Relaxed structures: P4/mmm FeNi(101) on Pmmn Cu3Ge(001)

2 cells of FeNi(101) on 1 of Cu3Ge(001), with [10-1] along [100]; the film is strained by +4.5% and −4.0% in the plane and −0.3% along its normal. The learned potential PET-MAD placed the film on the substrate, for up to three pairs of terminations. DFT then relaxed up to 6 Å on each side of the interface, with the rest of the substrate held and the rest of the film rigid, and the same atoms of each slab alone.

The interface (18 Cu, 12 Fe, 6 Ge and 12 Ni atoms), relaxed in r2SCAN+rVV10:
48
Lattice="4.1576 0 0 0 5.2182 0 0 0 38.4" pbc="T T F"
Cu 2.078 1.308 7.405
Cu 2.078 3.91 7.404
Ge 4.157 2.611 7.758
Cu 0.001 0.002 7.919
Ge 2.078 0 9.546
Cu 2.076 2.61 9.555
Cu 4.156 1.315 10.169
Cu 4.154 3.904 10.168
Cu 2.078 1.303 11.717
Cu 2.077 3.916 11.716
Cu 0 0 12.427
Ge 0 2.609 12.385
Cu 2.079 2.609 13.912
Ge 2.079 0 13.954
Cu 0.001 1.294 14.635
Cu 0.001 3.924 14.635
Cu 2.083 1.313 16.245
Cu 2.083 3.905 16.245
Ge 0.042 2.609 16.746
Cu 0.003 0 16.78
Ge 2.582 0 18.715
Cu 2.593 2.609 18.663
Cu 0.534 1.314 18.852
Cu 0.533 3.905 18.852
Ni 0.04 0 20.928
Fe 2.142 1.311 20.917
Ni 0.047 2.609 20.92
Fe 2.142 3.908 20.917
Fe 0.675 1.305 22.941
Fe 0.675 3.914 22.941
Ni 2.76 0 22.963
Ni 2.758 2.609 22.954
Ni 1.327 0 24.999
Fe 3.415 1.305 24.977
Ni 1.328 2.609 24.995
Fe 3.415 3.913 24.977
Ni 3.978 0 27.031
Fe 1.899 1.305 27.031
Ni 3.978 2.609 27.031
Fe 1.899 3.914 27.031
Ni 2.594 0 29.066
Fe 0.515 1.305 29.066
Ni 2.594 2.609 29.066
Fe 0.515 3.914 29.066
Ni 1.21 0 31.1
Fe 3.288 1.305 31.1
Ni 1.21 2.609 31.1
Fe 3.288 3.914 31.1

The slab of Pmmn Cu3Ge(001) alone (18 Cu and 6 Ge atoms), relaxed in r2SCAN+rVV10:
24
Lattice="4.1576 0 0 0 5.2182 0 0 0 25.6" pbc="T T F"
Cu 2.078 1.308 7.031
Cu 2.078 3.91 7.03
Ge 4.157 2.611 7.384
Cu 0.001 0.002 7.545
Ge 2.078 0 9.172
Cu 2.076 2.61 9.181
Cu 4.156 1.315 9.795
Cu 4.154 3.904 9.794
Cu 2.078 1.303 11.343
Cu 2.077 3.916 11.342
Ge 0 2.609 12.011
Cu 0 0 12.053
Cu 2.079 2.609 13.539
Ge 2.079 0 13.581
Cu 0 1.301 14.274
Cu 0 3.917 14.273
Cu 2.078 1.296 15.816
Cu 2.078 3.922 15.816
Cu 4.157 0 16.45
Ge 4.157 2.609 16.473
Cu 2.079 2.609 18.086
Ge 2.078 0 18.272
Cu 0 1.307 18.608
Cu 0 3.911 18.608

The strained slab of P4/mmm FeNi(101) alone (12 Fe and 12 Ni atoms), relaxed in r2SCAN+rVV10:
24
Lattice="4.1576 0 0 0 5.2182 0 0 0 24" pbc="T T F"
Fe 2.929 1.306 6.738
Fe 2.929 3.914 6.738
Ni 0.852 0.001 7.017
Ni 0.852 2.61 7.017
Ni 2.963 0.001 8.793
Ni 2.963 2.61 8.793
Fe 0.899 1.306 9.019
Fe 0.899 3.914 9.019
Fe 3.599 1.305 10.939
Fe 3.599 3.914 10.939
Ni 1.541 0.001 10.992
Ni 1.541 2.61 10.992
Ni 0.076 0.001 13.017
Fe 2.155 1.305 13.017
Ni 0.076 2.61 13.017
Fe 2.155 3.914 13.017
Ni 2.849 0.001 15.052
Fe 0.771 1.305 15.052
Ni 2.849 2.61 15.052
Fe 0.771 3.914 15.052
Ni 1.465 0.001 17.087
Fe 3.544 1.305 17.087
Ni 1.465 2.61 17.087
Fe 3.544 3.914 17.087

The interface (18 Cu, 12 Fe, 6 Ge and 12 Ni atoms), relaxed in r2SCAN+rVV10:
48
Lattice="4.1576 0 0 0 5.2182 0 0 0 38.4" pbc="T T F"
Ge 2.078 0.001 7.32
Cu 2.078 2.61 7.417
Cu 0 1.285 8.001
Cu 0 3.938 8.003
Cu 2.078 1.285 9.552
Cu 2.078 3.937 9.552
Ge 0.001 2.612 10.212
Cu 4.156 0.004 10.255
Cu 2.079 2.609 11.73
Ge 2.08 5.217 11.81
Cu 0 1.298 12.485
Cu 0 3.92 12.485
Cu 2.079 1.311 13.962
Cu 2.079 3.907 13.962
Cu 0.001 0 14.703
Ge 0.002 2.609 14.671
Cu 2.087 2.609 16.254
Ge 2.088 0 16.355
Cu 0.007 1.309 16.893
Cu 0.008 3.909 16.893
Cu 2.101 1.299 18.642
Cu 2.101 3.919 18.642
Cu 0.041 0 18.993
Ge 0.029 2.609 19.001
Ni 2.699 0 20.922
Ni 2.699 2.609 20.89
Fe 0.676 1.286 21.047
Fe 0.676 3.932 21.047
Ni 1.274 0 23.024
Fe 3.335 1.308 22.969
Ni 1.273 2.609 23.022
Fe 3.335 3.91 22.969
Ni 3.999 0 25.043
Fe 1.933 1.305 25.036
Ni 4.001 2.609 25.046
Fe 1.933 3.913 25.036
Ni 2.504 0 27.087
Fe 0.425 1.304 27.087
Ni 2.504 2.609 27.087
Fe 0.425 3.913 27.087
Ni 1.12 0 29.122
Fe 3.198 1.304 29.122
Ni 1.12 2.609 29.122
Fe 3.198 3.913 29.122
Ni 3.893 0 31.157
Fe 1.814 1.304 31.157
Ni 3.893 2.609 31.157
Fe 1.814 3.913 31.157

The slab of Pmmn Cu3Ge(001) alone (18 Cu and 6 Ge atoms), relaxed in r2SCAN+rVV10:
24
Lattice="4.1576 0 0 0 5.2182 0 0 0 25.6" pbc="T T F"
Ge 2.078 0.001 6.897
Cu 2.078 2.61 6.994
Cu 0 1.285 7.578
Cu 0 3.938 7.58
Cu 2.078 1.285 9.129
Cu 2.078 3.937 9.129
Cu 4.156 0.004 9.832
Ge 0.001 2.612 9.789
Cu 2.079 2.609 11.307
Ge 2.08 5.217 11.387
Cu 0 1.298 12.061
Cu 0 3.92 12.061
Cu 2.079 1.311 13.539
Cu 2.079 3.907 13.539
Ge 0 2.609 14.238
Cu 0 0 14.304
Cu 2.079 2.609 15.779
Ge 2.079 0 15.89
Cu 0 1.325 16.516
Cu 0 3.893 16.516
Cu 2.078 1.342 18.048
Cu 2.078 3.876 18.048
Cu 0 0 18.638
Ge 4.157 2.609 18.759
